Relaxed structures: RbGaPH

One point defect at a time was put into RbGaPH: H vacancy; Rb vacancy. The perfect cell has 36 atoms. Its lattice was held, and the atoms relaxed.

RbGaPH (P3m1), relaxed in PBEsol:
{"group": "P3m1", "cell": {"a": 3.942, "c": 6.2}, "sites": [["Ga", "1c", "2/3", "1/3", 0.4834], ["H", "1c", "2/3", "1/3", 0.2195], ["P", "1b", "1/3", "2/3", 0.6048], ["Rb", "1a", 0, 0, 0.0067]]}

RbGaPH (P3m1), relaxed in r2SCAN+D3(BJ)-ATM:
{"group": "P3m1", "cell": {"a": 3.946, "c": 6.227}, "sites": [["Ga", "1c", "2/3", "1/3", 0.5172], ["H", "1c", "2/3", "1/3", 0.7778], ["P", "1b", "1/3", "2/3", 0.3983], ["Rb", "1a", 0, 0, 0.9922]]}

A neutral H vacancy in RbGaPH (P3m1), 36-atom cell, spin-polarized, relaxed in r2SCAN:
{"group": "R3m", "cell": {"a": 11.878, "c": 18.856}, "sites": [["Ga", "3a", 0, 0, 0.0448], ["Ga", "3a", 0, 0, 0.383], ["Ga", "3a", 0, 0, 0.7189], ["Ga", "18c", 0.0001, 0.3358, 0.0499], ["H", "3a", 0, 0, 0.2966], ["H", "3a", 0, 0, 0.6326], ["H", "18c", 0.001, 0.3398, 0.9636], ["P", "9b", 0.2217, 0.4435, 0.7524], ["P", "9b", 0.2218, 0.1109, 0.4228], ["P", "9b", 0.2219, 0.1109, 0.7587], ["Rb", "9b", 0.1096, 0.2192, 0.2202], ["Rb", "9b", 0.1104, 0.2209, 0.8952], ["Rb", "9b", 0.1107, 0.2214, 0.5589]]}

A neutral H vacancy in RbGaPH (P3m1), 36-atom cell, spin-polarized, relaxed in PBEsol:
{"group": "R3m", "cell": {"a": 11.825, "c": 18.601}, "sites": [["Ga", "3a", 0, 0, 0.0447], ["Ga", "3a", 0, 0, 0.3831], ["Ga", "3a", 0, 0, 0.7189], ["Ga", "18c", 0.0002, 0.3359, 0.0501], ["H", "3a", 0, 0, 0.2951], ["H", "3a", 0, 0, 0.631], ["H", "18c", 0.0012, 0.3396, 0.9621], ["P", "9b", 0.2217, 0.1108, 0.4241], ["P", "9b", 0.2218, 0.4436, 0.7534], ["P", "9b", 0.2218, 0.1109, 0.7599], ["Rb", "9b", 0.1096, 0.2193, 0.2202], ["Rb", "9b", 0.1103, 0.2206, 0.8952], ["Rb", "9b", 0.1109, 0.2217, 0.5591]]}

A neutral H vacancy in RbGaPH (P3m1), 36-atom cell, spin-polarized, relaxed in r2SCAN+D3(BJ)-ATM:
{"group": "R3m", "cell": {"a": 11.838, "c": 18.681}, "sites": [["Ga", "3a", 0, 0, 0.0446], ["Ga", "3a", 0, 0, 0.383], ["Ga", "3a", 0, 0, 0.7187], ["Ga", "18c", 0.0002, 0.3358, 0.0499], ["H", "3a", 0, 0, 0.2962], ["H", "3a", 0, 0, 0.6319], ["H", "18c", 0.0012, 0.3397, 0.9629], ["P", "9b", 0.2217, 0.4435, 0.7525], ["P", "9b", 0.2218, 0.1109, 0.4231], ["P", "9b", 0.2219, 0.1109, 0.7588], ["Rb", "9b", 0.1095, 0.219, 0.2208], ["Rb", "9b", 0.1103, 0.2205, 0.8955], ["Rb", "9b", 0.1108, 0.2215, 0.5594]]}

A neutral Rb vacancy in RbGaPH (P3m1), 36-atom cell, relaxed in r2SCAN:
{"group": "R3m", "cell": {"a": 11.878, "c": 18.856}, "sites": [["Ga", "9b", 0.2116, 0.1058, 0.1615], ["Ga", "9b", 0.2196, 0.4392, 0.4874], ["Ga", "9b", 0.2205, 0.4409, 0.165], ["H", "9b", 0.1829, 0.0915, 0.0778], ["H", "9b", 0.2124, 0.4248, 0.4012], ["H", "9b", 0.2175, 0.4349, 0.0791], ["P", "9b", 0.1094, 0.5547, 0.5204], ["P", "9b", 0.111, 0.2221, 0.5352], ["P", "9b", 0.1111, 0.5555, 0.8767], ["Rb", "3a", 0, 0, 0.3471], ["Rb", "3a", 0, 0, 0.674], ["Rb", "18c", 0.0211, 0.354, 0.6679]]}

A neutral Rb vacancy in RbGaPH (P3m1), 36-atom cell, relaxed in PBEsol:
{"group": "R3m", "cell": {"a": 11.825, "c": 18.601}, "sites": [["Ga", "9b", 0.2122, 0.1061, 0.1614], ["Ga", "9b", 0.22, 0.44, 0.4879], ["Ga", "9b", 0.2205, 0.441, 0.165], ["H", "9b", 0.1835, 0.0917, 0.076], ["H", "9b", 0.2132, 0.4264, 0.4], ["H", "9b", 0.2178, 0.4356, 0.0773], ["P", "9b", 0.1094, 0.5547, 0.5228], ["P", "9b", 0.111, 0.5555, 0.2029], ["P", "9b", 0.1111, 0.2222, 0.2108], ["Rb", "3a", 0, 0, 0.3464], ["Rb", "3a", 0, 0, 0.6736], ["Rb", "18c", 0.0199, 0.3526, 0.6682]]}

A neutral Rb vacancy in RbGaPH (P3m1), 36-atom cell, relaxed in r2SCAN+D3(BJ)-ATM:
{"group": "R3m", "cell": {"a": 11.838, "c": 18.681}, "sites": [["Ga", "9b", 0.2108, 0.1054, 0.1617], ["Ga", "9b", 0.2194, 0.4389, 0.4867], ["Ga", "9b", 0.2203, 0.4406, 0.1652], ["H", "9b", 0.1796, 0.0898, 0.0775], ["H", "9b", 0.2119, 0.4238, 0.3999], ["H", "9b", 0.2171, 0.4342, 0.0787], ["P", "9b", 0.1092, 0.5546, 0.5198], ["P", "9b", 0.111, 0.5555, 0.8778], ["P", "9b", 0.1111, 0.2222, 0.5354], ["Rb", "3a", 0, 0, 0.3483], ["Rb", "3a", 0, 0, 0.6742], ["Rb", "18c", 0.0222, 0.3549, 0.6683]]}
